Relaxed structures: amorphous Fe62B17Co14Ni7

A learned potential made each cell by melting and quenching, and DFT then relaxed it at 0 K.

A cell of the glass, with its volume free (B16Co14Fe61Ni7), relaxed in r2SCAN:
98
Lattice="10.1443 0 0 0 10.1443 0 0 0 10.1443" pbc="T T T"
Fe 3.143 7.856 0.181
B 7.162 1.474 0.414
B 6.154 2.919 0.529
Fe 6.248 5.141 0.539
B 4.648 9.242 0.751
Fe 0.854 5.601 0.941
Fe 8.223 3.408 0.977
Fe 4.982 1.168 1.064
Fe 0.411 2.819 1.117
Ni 0.995 8.071 1.134
Fe 6.712 9.591 1.146
Ni 8.559 5.983 1.158
Fe 0.984 0.278 1.359
Fe 2.677 2.123 1.419
Ni 8.749 1.014 1.542
B 4.277 6.081 1.477
B 6.963 7.245 1.595
Co 4.886 3.743 1.835
Fe 2.688 4.539 1.987
Fe 8.826 8.505 2.015
Co 3.125 9.599 1.987
Co 4.98 7.844 2.183
Fe 6.705 2.024 2.584
Fe 2.535 6.874 2.566
Fe 7.27 4.61 2.776
Fe 9.811 4.139 2.876
B 6.781 8.442 2.913
Fe 10.116 6.706 3.015
Fe 4.264 1.775 3.295
Fe 5.107 5.689 3.34
Fe 10.111 1.44 3.383
Fe 1.041 8.872 3.437
Co 7.793 6.815 3.524
Ni 5.392 9.87 3.481
B 3.819 3.736 3.556
B 1.331 5.276 3.613
Fe 1.761 3.158 3.7
Fe 7.876 10.122 3.66
Co 2.198 0.739 3.812
Fe 3.483 8.387 4.134
Fe 7.951 3.056 4.49
Fe 5.62 3.63 4.513
Fe 3.164 5.281 4.664
B 6.957 5.345 4.715
Fe 5.877 7.615 4.737
B 10.015 3.018 4.845
Fe 9.247 5.263 4.887
B 3.922 0.546 4.973
Fe 1.364 6.878 5.043
Fe 9.342 8.34 5.062
B 0.501 10.061 5.056
Fe 6.032 1.362 5.218
Fe 8.961 1.155 5.438
Fe 3.501 2.739 5.441
Fe 1.278 4.333 5.776
Fe 1.275 1.706 5.867
Ni 5.329 5.554 5.945
Ni 2.336 9.62 5.883
Fe 7.681 6.719 6.142
Fe 4.869 9.27 6.081
Fe 7.386 9.463 6.139
Fe 3.514 7.147 6.351
Fe 7.424 4.33 6.592
Fe 9.597 3.152 7.002
Fe 0.934 8.117 7.005
Co 7.489 1.867 7.076
Ni 5.207 3.183 7.093
B 5.984 0.401 7.228
Fe 3.942 0.988 7.199
Fe 9.844 5.973 7.171
Fe 3.212 4.871 7.31
Fe 9.827 0.237 7.416
Fe 6.001 7.685 7.55
B 1.985 0.412 7.737
Fe 2.336 2.658 7.753
B 1.119 4.461 7.827
Fe 8.72 8.19 7.758
Co 3.214 8.724 8.022
Fe 5.439 5.31 8.288
B 3.926 6.811 8.451
Fe 1.747 6.401 8.603
Co 7.463 10.004 8.555
Fe 7.758 5.928 8.68
Fe 5.83 1.536 8.946
Fe 7.067 3.565 8.87
Co 5.186 9.452 9.001
Fe 1.162 9.117 9.141
Co 8.753 1.919 9.202
Fe 0.893 1.495 9.301
Fe 9.679 4.38 9.264
Fe 4.27 3.225 9.502
Co 9.853 7.113 9.511
Fe 3.179 0.531 9.657
Co 1.855 3.904 9.678
Co 7.599 7.892 9.891
Co 3.604 5.429 9.965
Fe 5.428 7.264 10.031
Fe 9.238 9.706 9.97

A cell of the glass, with its volume free (B18Co14Fe63Ni7), relaxed in r2SCAN:
102
Lattice="10.2509 0 0 0 10.2509 0 0 0 10.2509" pbc="T T T"
Fe 0.935 1.79 0.092
Fe 5.834 3.099 0.106
Fe 3.3 2.475 0.188
Fe 3.612 6.405 0.208
B 4.242 4.454 0.581
Co 7.36 8.742 0.581
B 6.97 6.709 0.739
Fe 8.766 2.599 0.817
B 7.438 4.9 0.844
Co 1.203 9.763 0.838
Fe 2.074 4.433 0.868
B 4.915 1.389 1.09
Fe 9.024 6.435 1.203
Co 1.201 7.067 1.203
B 5.405 7.459 1.316
Fe 7.038 1.048 1.44
Fe 3.189 8.391 1.547
Ni 5.272 9.611 1.627
Fe 5.607 5.441 1.722
B 8.868 4.368 1.78
Fe 3.041 0.819 1.898
Fe 9.454 8.687 1.929
Fe 9.659 0.721 2.135
Fe 6.886 3.356 2.34
Fe 1.177 2.406 2.37
Fe 4.008 3.352 2.359
B 7.748 9.699 2.482
Ni 0.419 4.892 2.557
Fe 3.211 5.841 2.667
Fe 7.224 7.646 2.73
Fe 1.277 9.486 3.143
B 2.137 4.021 3.205
Fe 5.301 1.635 3.32
Fe 7.883 5.407 3.262
Ni 4.85 7.522 3.281
Co 9.287 3.08 3.407
Fe 10.143 7.064 3.394
Fe 7.89 1.213 3.647
Fe 3.825 9.764 3.671
Fe 5.495 4.839 3.924
Fe 6.205 9.728 3.974
Ni 2.564 7.758 4.084
Fe 2.826 1.818 4.187
Fe 8.735 9.153 4.314
Co 0.194 0.948 4.439
B 8.409 6.97 4.55
Fe 1.596 5.726 4.634
Fe 7.349 3.288 4.719
Co 3.367 4.142 4.788
Fe 0.883 3.259 4.939
Co 6.534 7.579 4.991
B 6.567 1.349 5.231
Fe 9.464 5.155 5.168
Fe 4.218 6.212 5.447
Fe 0.376 8.273 5.389
Fe 2.199 9.997 5.366
Fe 5.229 3.034 5.721
Fe 7.063 5.51 5.715
Fe 4.483 8.597 5.734
Fe 4.64 0.739 5.757
Fe 8.758 1.583 5.894
Co 7.107 9.707 6.133
B 0.447 6.374 6.332
Fe 2.891 2.565 6.687
Fe 8.494 7.375 6.651
Fe 2.351 7.574 6.652
Fe 0.897 1.331 6.816
Co 8.225 3.74 6.823
B 3.951 4.466 6.759
Fe 1.975 5.013 6.893
B 1.147 9.31 7.027
Fe 9.309 9.81 7.169
Fe 6.103 7.231 7.428
Fe 6.866 1.68 7.463
Fe 3.027 10.122 7.52
Fe 5.787 4.226 7.666
Fe 5.421 9.771 7.727
Fe 9.727 5.225 7.818
B 7.491 5.558 7.759
Fe 0.259 7.631 7.916
B 3.992 8.294 7.871
Ni 3.963 6.304 7.951
Fe 4.585 1.902 8.234
Co 9.35 2.251 8.38
Fe 1.219 3.349 8.527
Co 7.554 9.02 8.51
B 2.451 1.595 8.629
Fe 0.932 0.012 8.816
Fe 3.575 4.196 8.874
Co 7.805 4.035 9.149
Ni 1.668 5.868 9.122
Co 8.076 6.763 9.211
Co 2.411 8.206 9.278
B 7.489 2.005 9.534
Fe 5.837 5.58 9.583
B 10.088 6.434 9.621
Fe 5.196 8.248 9.641
Ni 6.073 0.517 9.703
Fe 8.85 0.398 9.815
Fe 3.529 0.067 9.871
Fe 9.797 8.434 9.931
Fe 10.03 4.478 10.238

A cell of the glass, with its volume free (B16Co14Fe61Ni7), relaxed in r2SCAN:
98
Lattice="10.1399 0 0 0 10.1399 0 0 0 10.1399" pbc="T T T"
Fe 9.835 4.922 0.043
Fe 9.887 1.789 0.21
Ni 4.228 7.028 0.245
Fe 5.796 5.105 0.571
Fe 2.062 5.933 0.57
Fe 2.718 8.92 0.633
Fe 3.746 2.997 0.911
Fe 5.192 9.223 0.895
Co 1.988 1.344 1.149
B 7.871 1.972 1.108
Fe 5.908 1.396 1.152
Co 0.37 9.724 1.186
Fe 8.976 7.627 1.393
Fe 6.365 7.298 1.54
Fe 1.282 3.706 1.593
Fe 7.945 9.912 1.564
Fe 9.042 3.357 2.028
B 0.177 5.615 1.954
Fe 4.049 5.175 2.098
Fe 1.154 7.659 2.065
Fe 6.393 3.517 2.167
Fe 8.06 5.483 2.192
Fe 3.866 0.654 2.282
Fe 3.643 7.732 2.516
Fe 0.432 1.539 2.936
Fe 2.029 5.707 3.04
Ni 1.99 9.635 2.982
Co 5.938 9.737 3.072
Co 7.61 1.565 3.16
Fe 2.767 3.066 3.354
Fe 7.653 7.854 3.447
Fe 9.747 9.294 3.384
Fe 6.05 5.809 3.543
Ni 5.175 2.066 3.597
B 5.459 7.831 3.56
Fe 9.794 6.759 3.697
Fe 0.161 4.37 3.762
B 2.482 1.118 3.987
B 9.104 2.731 3.995
B 7.744 9.795 4.143
Fe 7.103 3.561 4.624
Ni 4.389 4.194 4.588
Fe 3.928 6.605 4.592
Fe 3.961 9.372 4.59
Fe 1.733 7.817 4.67
Fe 9.036 0.992 5.059
Fe 1.176 2.478 5.07
Fe 1.945 5.017 5.233
Co 8.011 6.047 5.229
Fe 1.295 0.005 5.296
Fe 6.29 0.817 5.276
Fe 6.369 8.323 5.368
Co 9.151 8.605 5.522
Co 3.644 1.497 5.608
Fe 9.197 3.91 5.793
B 3.008 3.369 6.035
Fe 5.801 5.68 6.058
Fe 0.126 6.316 6.127
Fe 5.38 3.205 6.507
B 2.256 6.736 6.495
B 5.118 9.637 6.477
B 9.923 2.188 6.59
Co 4.227 7.707 6.582
Co 7.774 2.041 6.741
B 7.312 4.174 6.715
Fe 3.617 5.205 6.988
Fe 1.139 3.919 7.103
Fe 1.06 8.497 7.174
Fe 3.14 9.894 7.23
Fe 9.546 0.308 7.341
Fe 1.563 1.533 7.427
Fe 7.189 9.725 7.413
Ni 6.646 7.251 7.603
Fe 5.397 1.159 7.701
Fe 8.909 7.735 7.695
Co 8.68 5.319 7.789
Fe 3.507 2.763 8.089
B 7.01 3.118 8.176
Co 6.173 4.984 8.325
Co 1.102 5.913 8.267
B 4.742 6.526 8.271
Fe 9.359 3.073 8.372
Fe 2.769 7.508 8.565
Fe 4.932 8.817 8.578
Fe 1.451 9.999 9.14
Fe 7.656 1.321 9.232
Ni 3.761 4.894 9.336
B 2.19 1.773 9.386
Co 1.569 3.667 9.389
Fe 9.228 9.509 9.414
B 5.948 0.269 9.473
Co 5.46 2.929 9.457
B 5.965 6.913 9.487
Ni 3.918 0.776 9.691
Fe 0.495 7.604 9.741
Fe 7.149 8.666 9.701
Fe 7.887 6.301 9.773
Fe 7.72 3.75 10.071

A cell of the glass, with its volume free (B18Co14Fe63Ni7), relaxed in r2SCAN:
102
Lattice="10.2551 0 0 0 10.2551 0 0 0 10.2551" pbc="T T T"
Fe 0.413 6.844 0.014
Ni 5.957 8.453 0.018
Co 1.833 3.815 0.124
Fe 8.528 5.623 0.129
Ni 8.557 8.16 0.11
Co 2.535 7.798 0.459
Fe 7.337 0.075 0.891
Fe 3.23 5.586 0.946
Co 5.564 1.707 1.143
Fe 7.233 3.638 1.068
Fe 9.158 1.698 1.289
Fe 4.042 3.345 1.323
Ni 4.337 9.935 1.296
Fe 10.118 4.014 1.431
Fe 1.463 1.759 1.483
Fe 7.042 6.725 1.647
Fe 4.573 7.469 1.666
B 0.981 7.967 1.803
Fe 9.846 9.561 1.792
B 8.073 8.561 2.02
B 2.02 3.723 2.097
B 8.447 5.037 2.099
Fe 2.131 9.751 2.162
B 7.188 1.811 2.33
Fe 1.331 5.832 2.316
Fe 9.445 6.913 2.317
Fe 5.239 5.264 2.451
B 2.568 7.653 2.509
Ni 6.221 8.913 2.541
Fe 3.25 1.581 3.235
Ni 5.884 3.182 3.213
Fe 8.2 0.301 3.326
Fe 5.51 0.704 3.289
Fe 8.482 3.108 3.306
B 9.722 4.977 3.411
Fe 0.612 0.767 3.564
Co 3.328 4.019 3.602
Fe 3.865 8.984 3.669
Fe 0.879 3.227 3.782
Fe 7.496 5.406 3.777
Co 3.401 6.42 3.808
Fe 1.049 8.298 4.047
Fe 5.89 7.125 4.053
Fe 8.194 8.254 4.072
B 2.323 10.13 4.486
B 9.612 9.769 4.567
Fe 1.287 5.466 4.666
Fe 7.029 1.639 4.883
B 6.994 3.746 4.871
Fe 5.146 5.053 5.004
Fe 9.334 6.438 5.041
B 4.2 7.657 5.149
Fe 6.046 9.306 5.168
Fe 4.853 2.737 5.332
Fe 9.581 1.685 5.394
Fe 9.173 4.098 5.391
Fe 2.176 1.766 5.519
Fe 4.192 0.512 5.562
B 9.588 8.461 5.734
Co 0.774 9.961 6.03
B 0.764 3.203 6.062
Fe 2.904 4.056 6.061
Fe 8.236 10.076 6.158
Fe 7.184 5.434 6.257
Co 0.881 7.385 6.331
Fe 3.082 6.41 6.404
Fe 3.032 8.897 6.371
Fe 7.648 7.829 6.541
Fe 5.375 7.039 6.605
Fe 7.056 3.023 6.863
Co 0.77 5.046 6.854
B 0.706 1.679 7.012
Fe 6.194 0.873 7.18
Fe 4.108 2.239 7.566
Co 9.469 3.09 7.64
Fe 5.184 4.799 7.589
Fe 8.998 6.036 7.603
B 4.177 0.158 7.696
Ni 5.524 8.909 7.784
Fe 2.105 0.476 7.992
Fe 9.597 0.56 7.971
Co 1.866 3.105 7.986
Fe 9.68 8.445 8.093
B 0.563 6.615 8.195
Co 1.908 8.072 8.393
Fe 2.335 5.674 8.622
Fe 7.55 4.371 8.696
Fe 6.915 6.884 8.686
Ni 7.604 9.586 8.652
Co 4.318 6.886 8.904
Fe 0.089 4.667 9.138
Fe 7.849 1.741 9.199
Co 3.805 4.069 9.232
Fe 3.657 9.248 9.311
Co 5.535 0.484 9.41
Fe 5.741 2.894 9.353
Fe 0.384 2.016 9.55
Fe 3.23 1.556 9.904
B 9.154 0.004 9.989
B 8.935 3.356 9.976
Fe 1.025 9.849 10.066
Fe 5.649 5.381 10.232
